Relaxed surfaces of Ca2Au3Pb2 (R-3m)

Miller indices refer to the conventional cell with roughly a = 5.0 Å, c = 48.1 Å. A slab's termination, or an adsorbate's site, needn't be the most stable one. Unless it was free, the lattice is the bulk crystal's, which may come from another functional.

A (0 1 -1 14) slab with CO2H added as an adsorbate (48 Au, 1 C, 32 Ca, 1 H, 2 O and 32 Pb atoms), relaxed in RPBE with the first 56 atoms held:
116
Lattice="10.1084 0 0 0 26.2386 0 0 0 24.4823" pbc="T T F"
Pb 0 12.363 6.337
Pb 5.054 12.363 6.337
Pb 0 19.6 6.375
Pb 5.054 19.6 6.375
Au 2.527 14.168 6.649
Au 7.581 14.168 6.649
Ca 0 8.808 6.673
Ca 5.054 8.808 6.673
Au 2.527 10.766 6.725
Au 7.581 10.766 6.725
Au 2.527 6.953 6.947
Au 7.581 6.953 6.947
Ca 0 16.001 6.854
Ca 5.054 16.001 6.854
Pb 0 5.102 6.955
Pb 5.054 5.102 6.955
Ca 2.527 21.73 7.075
Ca 7.581 21.73 7.075
Au 2.527 3.301 7.176
Au 7.581 3.301 7.176
Ca 0 1.404 7.26
Ca 5.054 1.404 7.26
Au 2.527 18.509 7.378
Au 7.581 18.509 7.378
Au 2.527 25.662 7.422
Au 7.581 25.662 7.422
Pb 0 24.203 7.512
Pb 5.054 24.203 7.512
Au 0 10.88 9.072
Au 5.054 10.88 9.072
Pb 2.527 16.145 9.11
Pb 7.581 16.145 9.11
Au 0 21.672 9.061
Au 5.054 21.672 9.061
Pb 2.527 8.963 9.223
Pb 7.581 8.963 9.223
Au 0 7.123 9.348
Au 5.054 7.123 9.348
Ca 2.527 12.65 9.269
Ca 7.581 12.65 9.269
Au 0 3.429 9.596
Au 5.054 3.429 9.596
Ca 2.527 5.267 9.618
Ca 7.581 5.267 9.618
Ca 0 18.462 9.627
Ca 5.054 18.462 9.627
Pb 2.527 1.555 9.784
Pb 7.581 1.555 9.784
Au 0 25.951 9.997
Au 5.054 25.951 9.997
Au 0 15.126 10.158
Au 5.054 15.126 10.158
Ca 2.527 24.127 10.188
Ca 7.581 24.127 10.188
Pb 2.527 20.761 10.31
Pb 7.581 20.761 10.31
Pb 5.062 12.669 11.702
Pb 10.099 12.671 11.703
Ca 5.067 9.271 11.778
Ca 10.094 9.272 11.777
Au 2.526 18.281 11.806
Au 7.579 18.278 11.865
Au 2.526 7.438 11.963
Au 7.58 7.422 11.976
Pb 0 5.611 12.21
Pb 5.053 5.612 12.21
Ca 7.578 14.983 12.334
Ca 5.057 1.901 12.365
Ca 10.104 1.901 12.365
Au 2.526 3.715 12.377
Au 7.58 3.735 12.381
Ca 2.526 14.972 12.366
Au 2.527 0.041 12.628
Au 7.581 0.039 12.618
Au 2.526 11.519 12.634
Ca 5.059 20.786 12.673
Ca 10.104 20.787 12.672
Pb 5.055 24.463 12.767
Pb 10.107 24.463 12.767
Au 7.581 11.698 12.887
Pb 0.036 17.283 12.938
Pb 5.014 17.285 12.942
Au 7.58 22.547 12.908
Au 2.527 22.553 12.898
Pb 2.527 9.199 14.465
Pb 7.581 9.189 14.476
Au 0.003 14.786 14.517
Au 5.044 14.786 14.52
Au 0 7.762 14.554
Au 5.054 7.76 14.556
Ca 2.526 5.761 14.71
Ca 7.581 5.762 14.727
Au 5.055 3.861 14.813
Au 10.106 3.861 14.813
Ca 5.062 11.565 14.896
Ca 10.097 11.565 14.896
Au 0.001 0.246 15.045
Au 5.051 0.246 15.045
Pb 2.527 2.069 15.025
Pb 7.58 2.07 15.021
Ca 7.581 17.41 15.117
Au 5.087 19.299 15.286
Au 10.073 19.3 15.283
Au 0.006 22.659 15.268
Au 5.046 22.658 15.268
Ca 2.526 24.619 15.322
Ca 7.58 24.621 15.32
Ca 2.522 17.371 15.435
Pb 2.521 13.672 15.6
Pb 7.58 13.738 15.55
Pb 2.526 21.067 15.587
Pb 7.58 21.089 15.643
O 2.527 16.638 17.516
O 2.502 14.418 18.01
C 2.514 15.642 18.312
H 2.515 15.883 19.4

A (11-20) slab (30 Au, 20 Ca and 20 Pb atoms), relaxed in r2SCAN+rVV10:
70
Lattice="8.4886 0 0 2.8295 15.8637 0 0 0 24.8217" pbc="T T F"
Pb 5.708 1.892 7.149
Pb 5.61 13.972 7.149
Pb 2.832 5.977 7.29
Pb 8.486 9.887 7.29
Ca 5.659 7.932 7.356
Au 8.542 6.926 7.508
Au 2.777 8.938 7.508
Au 5.576 4.808 7.562
Au 5.742 11.056 7.562
Ca 8.398 3.815 7.665
Ca 2.92 12.048 7.665
Ca 0 0 7.826
Au 3.016 1.669 7.857
Au 8.303 14.195 7.857
Au 6.908 1.782 9.813
Au 4.178 6.7 9.824
Au 7.14 9.163 9.824
Au 4.41 14.081 9.813
Ca 4.295 3.608 9.938
Au 1.565 4.918 9.876
Ca 1.415 7.932 9.946
Au 9.753 10.946 9.876
Ca 7.023 12.255 9.938
Ca 4.244 0 10.017
Pb 1.306 2 10.047
Pb 7.041 6.029 9.971
Pb 4.277 9.835 9.971
Pb 10.012 13.864 10.047
Ca 0 0 12.411
Au 2.891 1.729 12.411
Pb 5.734 1.915 12.411
Ca 8.496 3.826 12.411
Au 5.643 4.86 12.411
Pb 2.87 5.933 12.411
Au 8.511 6.874 12.411
Ca 5.659 7.932 12.411
Au 2.807 8.99 12.411
Pb 8.448 9.931 12.411
Au 5.675 11.003 12.411
Ca 2.822 12.038 12.411
Pb 5.584 13.949 12.411
Au 8.427 14.135 12.411
Ca 4.244 0 14.805
Pb 1.306 2 14.775
Pb 10.012 13.864 14.775
Ca 4.295 3.608 14.883
Au 1.565 4.918 14.946
Pb 7.041 6.029 14.851
Ca 1.415 7.932 14.876
Pb 4.277 9.835 14.851
Au 9.753 10.946 14.946
Ca 7.023 12.255 14.883
Au 6.908 1.782 15.008
Au 4.178 6.7 14.998
Au 7.14 9.163 14.998
Au 4.41 14.081 15.008
Ca 0 0 16.995
Au 3.016 1.669 16.965
Au 8.303 14.195 16.965
Ca 8.398 3.815 17.157
Ca 2.92 12.048 17.157
Au 5.576 4.808 17.26
Au 8.542 6.926 17.313
Au 2.777 8.938 17.313
Au 5.742 11.056 17.26
Pb 2.832 5.977 17.532
Ca 5.659 7.932 17.466
Pb 8.486 9.887 17.532
Pb 5.708 1.892 17.673
Pb 5.61 13.972 17.673

A (1 0 -1 10) slab (24 Au, 16 Ca and 16 Pb atoms), relaxed in r2SCAN+rVV10:
56
Lattice="4.9009 0 0 0 21.2559 0 0 0 27.2524" pbc="T T F"
Au 0 4.91 7.637
Au 2.45 2.902 7.884
Pb 2.45 15.215 8.069
Ca 0 13.127 8.235
Pb 2.45 10.314 8.487
Ca 0 7.862 8.603
Pb 2.45 5.487 8.993
Ca 2.45 18.434 9.078
Au 0 16.147 9.202
Pb 2.45 0.49 9.361
Au 0 20.415 9.403
Ca 0 2.71 9.611
Au 2.45 12.916 9.927
Au 0 10.649 9.979
Au 2.45 8.012 10.38
Au 0 5.568 10.897
Pb 0 18.035 11.292
Ca 2.45 15.694 11.455
Au 2.45 2.118 11.797
Pb 0 13.097 11.802
Ca 2.45 10.621 11.974
Ca 0 0.063 12.232
Pb 0 8.229 12.152
Au 2.45 18.972 12.329
Ca 2.45 5.605 12.609
Pb 0 3.304 12.785
Au 0 15.744 13.284
Au 2.45 13.267 13.46
Au 0 10.814 13.793
Au 2.45 8.336 13.968
Pb 2.45 20.777 14.467
Ca 0 18.476 14.644
Au 0 5.108 14.923
Ca 2.45 2.762 15.02
Pb 2.45 15.851 15.1
Ca 0 13.46 15.278
Au 0 0.707 15.456
Pb 2.45 10.984 15.451
Ca 0 8.387 15.797
Pb 2.45 6.046 15.96
Au 2.45 18.513 16.355
Au 0 16.069 16.873
Au 0 11.165 17.326
Au 2.45 13.432 17.273
Ca 2.45 0.115 17.642
Au 2.45 3.666 17.849
Pb 0 2.335 17.892
Au 2.45 7.934 18.05
Ca 0 5.646 18.174
Pb 0 18.593 18.259
Ca 2.45 16.219 18.65
Pb 0 13.767 18.765
Ca 2.45 10.954 19.017
Pb 0 8.866 19.183
Au 0 21.179 19.369
Au 2.45 19.171 19.616

A (10-17) slab (36 Au, 24 Ca and 24 Pb atoms), relaxed in r2SCAN+rVV10 with the first 38 atoms held:
84
Lattice="9.8017 0 0 -2.4504 18.7012 0 0 0 25.8209" pbc="T T F"
Pb 2.45 1.276 10.975
Pb 7.351 1.276 10.975
Ca 2.45 17.319 10.967
Ca 7.351 17.319 10.967
Ca 0 3.732 11.11
Ca 4.901 3.732 11.11
Pb 2.45 6.187 11.245
Pb 7.351 6.187 11.245
Ca 0 8.845 11.254
Ca 4.901 8.845 11.254
Pb 2.45 11.109 11.508
Pb 7.351 11.109 11.508
Au 0 12.039 12.595
Au 4.901 12.039 12.595
Au 0 1.089 12.76
Au 4.901 1.089 12.76
Au 2.45 3.529 12.905
Au 7.351 3.529 12.905
Au 0 6.182 12.916
Au 4.901 6.182 12.916
Ca 2.45 14.206 12.91
Ca 7.351 14.206 12.91
Au 2.45 8.622 13.061
Au 7.351 8.622 13.061
Au 0 16.372 13.226
Au 4.901 16.372 13.226
Pb 2.45 17.303 14.313
Pb 7.351 17.303 14.313
Ca 2.45 0.866 14.567
Ca 7.351 0.866 14.567
Pb 0 3.524 14.576
Pb 4.901 3.524 14.576
Ca 2.45 5.979 14.711
Ca 7.351 5.979 14.711
Pb 0 8.435 14.845
Pb 4.901 8.435 14.845
Ca 2.45 11.093 14.854
Ca 7.351 11.093 14.854
Ca 2.452 1.524 7.698
Pb -0.081 3.74 7.658
Pb 4.996 3.717 7.661
Ca 2.437 6.798 7.681
Ca 7.355 6.677 7.788
Pb -0.022 8.843 7.865
Pb 4.914 8.832 7.864
Au 2.453 4.143 9.107
Au 2.448 9.623 9.114
Au 7.345 9.616 9.124
Au -0.112 1.24 9.23
Au 5.012 1.219 9.227
Au 7.357 3.915 9.228
Au 0.045 6.243 9.34
Au 4.848 6.233 9.304
Au 0.004 17.645 9.336
Au 4.9 17.703 9.322
Ca 0.003 11.933 9.371
Ca 4.898 11.94 9.363
Au 7.342 13.84 10.002
Au 2.46 13.85 9.999
Pb -0.002 15.063 10.496
Pb 4.903 15.108 10.461
Pb 0.002 13.349 15.325
Pb 4.899 13.304 15.36
Au 2.46 14.572 15.819
Au 7.341 14.562 15.822
Ca -0.003 16.479 16.45
Au 2.405 3.468 16.481
Au 7.404 3.477 16.517
Au 4.902 10.709 16.499
Au -0.004 10.767 16.485
Ca 4.904 16.472 16.458
Au 4.895 5.796 16.593
Au 2.562 8.471 16.591
Au 7.24 8.492 16.594
Au 0.002 0.088 16.707
Au 4.907 0.095 16.697
Au -0.002 5.568 16.714
Pb 2.473 0.867 17.956
Pb 7.338 0.879 17.957
Ca 4.897 3.034 18.033
Ca 0.014 2.912 18.14
Ca -0.001 8.187 18.123
Pb 2.531 5.971 18.162
Pb 7.256 5.994 18.16

A (0 1 -1 11) slab (24 Au, 16 Ca and 16 Pb atoms), relaxed in r2SCAN+rVV10 with the first 21 atoms held:
56
Lattice="4.9009 0 0 2.4504 22.2226 0 0 0 26.7521" pbc="T T F"
Pb 4.901 15.359 11.134
Ca 2.45 17.695 11.444
Pb 4.901 20.031 11.753
Ca 4.901 12.103 11.903
Au 2.45 10.294 12.11
Pb 4.901 8.515 12.347
Au 2.45 14.521 12.293
Au 2.45 6.89 12.734
Ca 4.901 5.098 12.958
Au 2.45 3.306 13.182
Pb 4.901 1.68 13.57
Au 4.901 17.897 13.624
Au 4.901 22.124 13.807
Ca 2.45 20.315 14.014
Pb 2.45 12.387 14.164
Ca 4.901 14.723 14.473
Pb 2.45 17.059 14.783
Ca 2.45 9.131 14.933
Au 4.901 7.321 15.14
Au 4.901 11.549 15.323
Pb 2.45 5.543 15.377
Pb 4.901 7.641 7.495
Au 2.45 6.096 7.807
Ca 4.901 4.208 7.946
Pb 2.45 18.518 8.216
Au 2.45 2.35 8.345
Ca 4.901 20.641 8.419
Pb 4.901 0.875 8.609
Ca 2.45 15.098 8.949
Au 4.901 10.068 9.014
Au 4.901 13.17 9.173
Pb 2.45 11.596 9.348
Au 4.901 17.539 9.3
Ca 2.45 8.277 9.864
Au 4.901 6.412 10.197
Au 2.45 20.796 10.427
Pb 2.45 4.649 10.457
Au 4.901 2.881 10.794
Ca 2.45 1.044 11.051
Au 4.901 3.852 15.818
Ca 2.45 2.082 15.978
Au 4.901 0.28 16.362
Pb 4.901 20.783 16.399
Au 2.45 14.796 16.565
Au 2.45 19.068 16.948
Ca 4.901 17.171 17.115
Pb 4.901 9.334 17.323
Ca 2.45 11.688 17.49
Au 2.45 7.864 17.614
Pb 4.901 13.764 17.632
Ca 4.901 6.011 18.015
Au 2.45 4.201 18.146
Pb 4.901 2.477 18.528
Au 2.45 0.674 18.575
Au 4.901 19.5 18.985
Ca 2.45 21.191 19.165

A (1 1 -2 12) slab (30 Au, 20 Ca and 20 Pb atoms), relaxed in r2SCAN+rVV10 with the first 32 atoms held:
70
Lattice="8.4886 0 0 2.8295 18.6476 0 0 0 27.8387" pbc="T T F"
Ca 8.489 0.546 11.679
Ca 1.415 5.46 11.835
Ca 7.074 14.783 11.835
Ca 2.83 10.373 11.99
Au 5.659 1.521 12.282
Au 7.074 6.414 12.425
Au 9.903 16.205 12.713
Pb 4.244 16.387 12.825
Pb 2.83 2.46 12.862
Pb 4.244 7.171 12.892
Pb 5.659 11.892 12.929
Au 8.489 12.074 13.041
Au 8.489 3.217 13.329
Au 1.415 8.11 13.472
Ca 7.074 17.906 13.764
Ca 5.659 4.172 13.919
Ca 2.83 13.495 13.919
Ca 7.074 9.085 14.075
Au 1.415 0.233 14.367
Au 2.83 5.126 14.509
Au 5.659 14.917 14.798
Pb 7.074 1.172 14.947
Pb 8.489 15.098 14.91
Pb 8.489 5.883 14.977
Pb 9.903 10.604 15.014
Au 4.244 10.786 15.126
Au 4.244 1.929 15.414
Au 5.659 6.822 15.557
Ca 2.83 16.618 15.848
Ca 1.415 2.884 16.004
Ca 7.074 12.207 16.004
Ca 2.83 7.797 16.16
Ca 8.292 3.112 7.894
Au 5.573 4.232 8.253
Pb 1.612 0.446 8.499
Pb 2.792 5.273 8.606
Au 7.35 0.28 8.97
Au 8.49 5.93 9.25
Ca 4.466 1.766 9.469
Ca 5.634 6.861 9.679
Ca 2.887 16.092 9.876
Au 1.771 2.909 10.09
Au 2.786 7.69 10.355
Pb 8.458 8.502 10.734
Pb 8.394 17.631 10.713
Au 5.534 17.654 10.666
Pb 9.734 13.392 10.817
Pb 7.038 3.771 10.876
Au 4.194 4.507 11.18
Au 3.987 13.439 11.272
Au 5.658 9.353 11.474
Au 8.49 17.638 16.364
Au 10.161 13.552 16.567
Au 7.124 3.836 16.659
Pb 4.28 4.573 16.963
Pb 4.414 13.598 17.022
Pb 5.753 9.36 17.126
Pb 5.689 18.489 17.105
Au 8.614 9.337 17.173
Au 8.532 0.653 17.484
Au 1.058 5.434 17.748
Ca 2.772 10.899 17.962
Ca 5.684 1.483 18.16
Ca 6.852 6.577 18.37
Au 2.828 2.414 18.588
Au 3.968 8.064 18.868
Pb 8.526 3.071 19.233
Pb 1.217 7.897 19.34
Au 5.745 4.111 19.586
Ca 3.026 5.231 19.944

A (11-26) slab (30 Au, 20 Ca and 20 Pb atoms), relaxed in r2SCAN+rVV10 with the first 30 atoms held:
70
Lattice="8.4886 0 0 2.8295 16.6035 0 0 0 28.0812" pbc="T T F"
Ca 1.415 3.962 11.699
Ca 2.83 12.264 11.699
Au 7.074 5.034 12.031
Au 5.659 13.86 12.193
Pb 4.244 5.884 12.293
Pb 8.489 14.064 12.256
Au 1.415 6.938 12.619
Ca 2.83 15.77 12.783
Ca 7.074 8.034 12.957
Au 5.659 0.262 13.121
Pb 2.83 1.317 13.447
Pb 9.903 9.74 13.484
Au 4.244 9.944 13.547
Au 8.489 2.166 13.709
Ca 5.659 3.239 14.041
Ca 7.074 11.54 14.041
Au 2.83 4.311 14.372
Au 9.903 13.137 14.534
Pb 8.489 5.161 14.634
Pb 4.244 13.341 14.597
Au 5.659 6.215 14.96
Ca 7.074 15.047 15.124
Ca 2.83 7.311 15.299
Au 4.244 16.142 15.462
Pb 7.074 0.593 15.788
Pb 5.659 9.017 15.826
Au 8.489 9.221 15.889
Au 4.244 1.443 16.051
Ca 1.415 2.515 16.382
Ca 2.83 10.817 16.382
Pb 8.594 15.791 7.286
Au 6.002 15.344 8.043
Ca 8.49 0.611 8.223
Au 5.64 1.736 8.596
Pb 2.839 2.811 8.653
Au 8.505 3.652 9.085
Ca 5.653 4.75 9.223
Ca 7.152 12.977 9.509
Au 2.778 5.646 9.638
Pb 8.455 6.526 9.841
Au 9.686 14.884 9.79
Pb 4.078 14.758 9.949
Au 5.715 7.622 10.35
Ca 7.046 16.502 10.512
Ca 2.811 8.597 10.637
Au 1.454 1.046 10.751
Pb 5.533 10.437 10.92
Pb 7.05 2.034 11.151
Au 4.226 2.942 11.267
Au 8.344 10.692 11.342
Au 5.803 12.388 16.74
Au 7.092 3.536 16.815
Pb 4.268 4.444 16.93
Pb 8.615 12.644 17.162
Au 1.375 5.431 17.33
Ca 2.848 14.484 17.444
Ca 7.102 6.579 17.569
Au 8.432 15.459 17.732
Pb 1.581 8.323 18.132
Pb 5.693 16.555 18.24
Au 4.462 8.197 18.291
Au 8.54 0.832 18.443
Ca 6.995 10.104 18.572
Ca 5.665 1.727 18.859
Au 2.813 2.825 18.996
Pb 8.479 3.667 19.429
Au 5.678 4.741 19.485
Ca 2.828 5.867 19.858
Au 8.145 7.737 20.038
Pb 5.554 7.29 20.795

A (1 1 -2 21) slab (42 Au, 28 Ca and 28 Pb atoms), relaxed in r2SCAN+rVV10 with the first 36 atoms held:
98
Lattice="8.4886 0 0 -1.4148 23.3642 0 0 0 26.4796" pbc="T T F"
Au 1.415 2.91 11.232
Pb 4.244 3.055 11.389
Au 4.244 16.473 11.461
Au 7.074 9.998 11.677
Au 5.659 13.321 11.661
Ca 1.415 23.341 11.669
Au 0 6.845 11.878
Pb 0 20.263 11.95
Au 2.83 20.408 12.107
Pb 2.83 13.924 12.314
Ca 1.415 17.251 12.303
Ca 4.244 10.76 12.501
Ca 7.074 4.268 12.7
Pb 5.659 7.595 12.688
Au 5.659 1.111 12.896
Pb 0 1.256 13.053
Au 0 14.674 13.125
Au 2.83 8.199 13.341
Au 1.415 11.522 13.325
Ca 5.659 21.542 13.333
Au 4.244 5.046 13.542
Pb 4.244 18.464 13.614
Au 7.074 18.609 13.77
Pb 7.074 12.125 13.978
Ca 5.659 15.452 13.966
Ca 0 8.961 14.165
Ca 2.83 2.469 14.364
Pb 1.415 5.796 14.352
Au 0 22.677 14.56
Pb 2.83 22.822 14.717
Au 4.244 12.875 14.788
Au 7.074 6.4 15.005
Au 5.659 9.723 14.989
Ca 1.415 19.743 14.997
Au 0 3.247 15.206
Pb 0 16.665 15.277
Pb 1.438 12.907 7.51
Ca -0.121 16.149 7.589
Pb 4.444 6.793 7.891
Ca 2.671 9.573 7.993
Au 1.711 6.51 8.382
Au 5.722 17.311 8.39
Au 4.256 19.794 8.411
Ca 2.912 3.584 8.469
Au 7.28 13.564 8.48
Pb 1.286 0.765 8.615
Au -0.017 10.625 8.59
Ca 4.45 14.511 8.936
Pb 2.721 17.415 8.909
Au 4.017 0.564 9.097
Ca 1.453 20.822 9.085
Ca 7.272 7.872 9.261
Pb 5.653 11.216 9.331
Au 5.539 4.858 9.632
Pb -0.096 4.811 9.703
Au 1.57 14.886 9.739
Au 0.002 18.258 9.748
Au 2.915 12.063 9.895
Ca 6.969 1.732 9.97
Au 4.468 8.62 10.189
Pb 4.389 22.014 10.153
Au -1.265 22.317 10.439
Pb 7.117 15.733 10.698
Ca 5.726 19.022 10.78
Ca 0.021 12.535 10.908
Ca 2.851 6.092 11.087
Pb 1.439 9.413 11.054
Pb 2.834 10.319 15.601
Ca 1.425 13.651 15.602
Au 2.86 16.929 15.598
Ca 4.245 7.119 15.749
Ca 6.811 0.751 16.018
Au 4.178 20.804 16.248
Pb 5.589 3.979 16.457
Au -0.169 11.144 16.49
Pb 7.013 21.278 16.609
Au 2.653 4.524 16.673
Ca 5.85 18.094 16.667
Au 1.451 7.88 16.774
Au 3.944 1.514 16.902
Au 1.16 0.763 16.97
Pb 4.361 14.924 16.973
Au 7.199 14.896 17.042
Pb 7.102 8.585 17.315
Ca 5.465 11.839 17.416
Ca -0.076 5.473 17.644
Au 0.278 19.269 17.605
Ca 1.699 22.087 17.714
Au 7.806 2.698 17.998
Pb 3.024 18.886 18.027
Au 4.222 9.09 18.063
Au 5.51 6.323 18.195
Ca 1.295 16.163 18.242
Au 2.539 13.275 18.324
Ca 1.615 10.249 18.719
Pb 2.097 2.713 18.828
Pb -0.209 12.965 18.783
Pb 2.828 6.552 18.961

A (1 1 -2 15) slab (36 Au, 24 Ca and 24 Pb atoms), relaxed in r2SCAN+rVV10 with the first 38 atoms held:
84
Lattice="8.4886 0 0 -1.4148 20.0443 0 0 0 28.5515" pbc="T T F"
Pb 1.415 12.562 11.872
Au 5.659 8.743 12.019
Au 4.244 12.731 12.003
Au 5.659 0.816 12.09
Ca 1.415 4.78 12.054
Au 5.659 16.873 12.106
Pb 0 17.042 12.237
Au 7.074 5.668 12.74
Ca 2.83 9.65 12.72
Pb 2.83 1.69 12.764
Ca 7.074 14.053 13.024
Au 0 2.394 13.308
Pb 4.244 6.372 13.284
Ca 2.83 18.455 13.328
Pb 5.659 11.064 13.812
Au 0 11.233 13.942
Ca 5.659 3.282 13.994
Au 1.415 7.245 13.959
Au 1.415 15.375 14.045
Au 0 19.363 14.029
Pb 4.244 15.544 14.176
Pb 7.074 0.192 14.703
Au 2.83 4.17 14.68
Ca 7.074 8.153 14.659
Ca 2.83 12.555 14.963
Au 4.244 0.896 15.247
Pb 0 4.874 15.223
Ca 7.074 16.958 15.267
Pb 1.415 9.566 15.751
Ca 1.415 1.784 15.933
Au 5.659 5.747 15.898
Au 4.244 9.735 15.882
Au 5.659 13.877 15.985
Au 4.244 17.865 15.968
Pb 0 14.046 16.115
Au 7.074 2.672 16.619
Ca 2.83 6.655 16.599
Pb 1.415 18.738 16.643
Ca 8.259 2.766 7.843
Pb 1.632 0.12 8.218
Au 5.558 3.907 8.313
Au 5.951 19.936 8.683
Pb 2.792 4.981 8.816
Ca 4.468 1.347 9.317
Ca 7.16 17.083 9.272
Au -0.025 5.347 9.45
Au 1.774 2.451 10.013
Ca 5.612 6.359 10.04
Pb 5.453 14.351 9.953
Au 1.31 18.529 10.243
Pb 4.164 18.488 10.293
Au 1.262 10.159 10.351
Au -0.293 14.256 10.385
Au 2.827 7.25 10.789
Ca 6.996 11.197 10.849
Pb 7.028 3.202 10.919
Pb -0.066 7.777 11.095
Ca 2.677 15.488 11.081
Au 4.182 3.885 11.272
Ca 0.051 0.005 11.393
Ca 7.246 11.107 16.916
Pb 4.22 3.394 17.122
Ca 2.906 15.394 17.301
Au 7.017 19.324 17.268
Au 1.718 12.354 17.611
Pb 5.773 8.102 17.71
Ca 5.623 0.319 17.791
Au 0.139 8.084 17.784
Au 0.071 16.418 17.819
Au 1.212 4.246 17.876
Pb 4.472 12.241 18.02
Pb 5.719 16.977 18.58
Au 2.75 1.095 18.716
Ca 6.872 5.131 18.677
Ca 2.772 9.534 18.732
Pb -0.055 1.82 19.141
Au 2.884 17.955 19.096
Au 3.957 6.673 19.31
Au 5.664 2.527 19.847
Pb 1.208 6.451 19.82
Ca 0.023 18.699 19.87
Au 5.519 19.366 20.149
Ca 3.032 3.758 20.207
Pb 4.335 0.194 21.004

A (01-18) slab (18 Au, 12 Ca and 12 Pb atoms), relaxed in r2SCAN+rVV10 with the first 18 atoms held:
42
Lattice="4.9009 0 0 0 19.4873 0 0 0 26.5702" pbc="T T F"
Au 2.45 18.716 11.163
Au 0 6.975 11.476
Au 2.45 14.512 11.639
Au 0 2.771 11.952
Ca 2.45 5.22 11.962
Pb 0 12.792 12.15
Au 2.45 11.246 12.785
Pb 2.45 2.123 13.228
Ca 0 9.511 13.285
Pb 2.45 16.899 13.342
Ca 0 19.254 13.285
Au 2.45 7.775 13.785
Pb 0 6.23 14.42
Ca 2.45 13.802 14.609
Au 0 16.251 14.618
Au 2.45 4.51 14.931
Au 0 12.047 15.094
Au 2.45 0.305 15.407
Pb 0 11.168 7.526
Au 2.45 9.682 8.076
Ca 0 7.796 8.456
Au 2.45 6.012 9.094
Au 0 13.638 9.295
Pb 0 4.625 9.645
Ca 2.45 12.119 9.779
Ca 2.45 2.214 9.872
Pb 0 0.114 9.983
Au 0 10.307 10.35
Pb 2.45 8.654 10.908
Ca 0 16.282 11.021
Ca 0 2.739 15.549
Pb 2.45 10.368 15.663
Au 0 8.714 16.221
Pb 0 18.907 16.587
Ca 2.45 16.808 16.699
Ca 2.45 6.902 16.792
Pb 0 14.396 16.925
Au 0 5.384 17.275
Au 2.45 13.009 17.476
Ca 0 11.226 18.115
Au 2.45 9.339 18.494
Pb 0 7.853 19.044

A (11-23) slab (30 Au, 20 Ca and 20 Pb atoms), relaxed in r2SCAN+rVV10 with the first 25 atoms held:
70
Lattice="8.4886 0 0 -1.4148 16.0519 0 0 0 26.8735" pbc="T T F"
Au 7.074 8.574 11.314
Pb 4.244 9.453 11.45
Au 1.415 10.544 11.618
Ca 7.074 11.677 11.793
Pb 1.415 13.441 12.066
Au 4.244 13.652 12.098
Ca 7.074 15.304 12.353
Au 2.83 0.903 12.608
Pb 5.659 1.114 12.641
Ca 0 2.879 12.914
Au 5.659 4.012 13.089
Pb 2.83 5.103 13.257
Au 0 5.982 13.393
Ca 5.659 7.091 13.564
Au 2.83 8.2 13.736
Pb 0 9.079 13.871
Au 5.659 10.169 14.04
Ca 2.83 11.303 14.215
Pb 5.659 13.067 14.487
Au 0 13.278 14.52
Ca 2.83 14.93 14.775
Au 7.074 0.529 15.03
Pb 1.415 0.74 15.063
Ca 4.244 2.505 15.335
Au 1.415 3.638 15.51
Pb 5.779 1.97 7.484
Ca -1.358 15.999 7.967
Au 3.08 1.68 8.124
Ca -0.089 3.81 8.241
Pb 2.826 5.932 8.237
Au 5.533 4.726 8.304
Au 0.079 6.906 8.578
Ca 5.665 7.835 8.579
Au 2.792 8.839 8.882
Pb -0.05 9.826 8.945
Au 5.666 10.84 9.279
Ca 2.758 11.906 9.397
Pb 5.486 13.695 9.453
Au -0.166 13.905 9.797
Ca 2.804 15.678 9.97
Au 6.913 1.388 10.111
Pb 1.33 1.639 10.306
Ca 4.288 3.234 10.507
Au 1.535 4.536 10.62
Au 4.183 6.329 10.846
Pb 7.042 5.553 10.861
Ca 1.411 7.509 11.163
Pb 7.038 4.777 15.678
Au 4.199 5.539 15.917
Ca 1.41 6.706 15.981
Pb 4.264 8.665 16.237
Au 7.1 7.799 16.279
Au 1.378 9.724 16.491
Ca 7.104 10.914 16.556
Pb 1.625 12.81 16.909
Au 4.501 12.657 17.074
Ca 7.119 14.517 17.141
Au 3.128 0.152 17.177
Pb 5.834 0.311 17.735
Ca -0.064 2.33 17.661
Au 5.546 3.209 17.877
Pb 2.826 4.417 18.266
Au 0.077 5.39 18.286
Au 2.817 7.39 18.535
Ca 5.67 6.26 18.564
Au 5.655 9.342 18.71
Pb -0.012 8.331 18.851
Ca 2.833 10.544 18.919
Au -0.27 12.28 18.871
Pb 5.604 12.053 19.669

A (11-29) slab (30 Au, 20 Ca and 20 Pb atoms), relaxed in r2SCAN+rVV10 with the first 32 atoms held:
70
Lattice="8.4886 0 0 -1.4148 17.4843 0 0 0 28.3376" pbc="T T F"
Ca 2.83 4.882 11.934
Au 2.83 16.451 11.894
Au 1.415 10.758 11.957
Pb 4.244 10.952 12.046
Ca 0 17.469 12.366
Pb 5.659 6.502 12.685
Au 7.074 1.003 12.838
Au 0 6.696 12.775
Ca 7.074 12.572 12.797
Pb 4.244 1.81 13.212
Au 4.244 13.612 13.279
Ca 2.83 8.212 13.477
Au 1.415 2.811 13.676
Pb 1.415 14.613 13.743
Au 7.074 15.42 14.117
Ca 7.074 3.851 14.158
Au 5.659 9.728 14.18
Pb 0 9.921 14.27
Ca 4.244 16.439 14.589
Pb 1.415 5.472 14.909
Au 4.244 5.665 14.998
Ca 2.83 11.542 15.021
Au 1.415 17.457 15.061
Pb 0 0.78 15.435
Au 0 12.582 15.503
Ca 7.074 7.181 15.701
Au 5.659 1.781 15.899
Pb 5.659 13.583 15.967
Au 2.83 14.39 16.341
Ca 2.83 2.821 16.381
Au 1.415 8.697 16.403
Pb 4.244 8.891 16.493
Pb 4.303 13.356 7.357
Au 1.695 12.844 8.054
Ca 7.072 14.612 8.468
Au 4.227 15.692 9.016
Ca 2.91 10.326 9.131
Pb 1.434 16.778 9.258
Au -0.002 0.03 9.731
Au 5.421 12.113 9.701
Pb -0.194 11.902 9.871
Ca 5.65 1.102 10.049
Pb 1.198 7.834 10.431
Au 2.794 1.992 10.605
Ca 2.784 13.61 10.655
Au 3.952 7.831 10.847
Pb -0.016 2.803 10.882
Au 0.029 14.704 11.022
Ca 6.884 9.156 11.26
Au 5.689 3.805 11.538
Pb 5.647 15.63 11.566
Ca 0.013 15.412 16.82
Au 0.112 4.478 17.194
Pb 5.738 4.489 17.155
Ca 7.109 10.593 17.233
Au 5.717 16.469 17.375
Au 4.241 11.569 17.642
Pb 2.862 17.219 17.564
Ca 2.728 6.212 17.774
Au 1.051 0.693 18.226
Pb 1.475 12.547 18.283
Au 7.137 13.403 18.563
Ca 6.84 1.892 18.735
Au 3.945 3.443 19.038
Ca 4.283 14.297 19.104
Pb 1.2 3.333 19.527
Au 1.417 15.27 19.451
Pb 7.116 16.017 20.015
Au 4.314 17.06 20.23
Ca 3.011 0.759 20.437
